Relaxed surfaces of AuPdPt4 (C2/m)

Miller indices refer to the conventional cell with roughly a = 8.8 Å, b = 3.9 Å, c = 31.9 Å, beta = 93.1°. A slab's termination, or an adsorbate's site, needn't be the most stable one. Unless it was free, the lattice is the bulk crystal's, which may come from another functional.

A (001) slab (6 Au, 6 Pd and 24 Pt atoms), relaxed in PBEsol:
36
Lattice="3.9304 0 0 -1.9652 4.3953 0 0 0 45.0997" pbc="T T F"
Au 0 3.118 7.301
Au 1.965 1.387 8.041
Au 1.965 4.066 9.008
Pd 0 2.282 9.948
Pd 1.965 0.548 10.808
Pd 1.965 3.187 11.672
Pt 0 1.421 12.528
Pt 0 4.043 13.398
Pt 1.965 2.27 14.26
Pt 0 0.501 15.131
Pt 0 3.122 16.005
Pt 1.965 1.354 16.882
Pt 1.965 3.993 17.749
Pt 0 2.238 18.619
Pt 1.965 0.478 19.498
Pt 1.965 3.114 20.371
Pt 0 1.358 21.24
Pt 0 3.994 22.113
Pt 1.965 2.231 22.987
Pt 0 0.472 23.86
Pt 0 3.111 24.729
Pt 1.965 1.352 25.602
Pt 1.965 3.987 26.48
Pt 0 2.231 27.35
Pt 1.965 0.475 28.218
Pt 1.965 3.102 29.095
Pt 0 1.328 29.969
Pt 0 3.955 30.839
Pt 1.965 2.182 31.702
Pt 0 0.408 32.572
Pd 0 3.038 33.428
Pd 1.965 1.281 34.292
Pd 1.965 3.943 35.152
Au 0 2.159 36.091
Au 1.965 0.443 37.058
Au 1.965 3.106 37.799
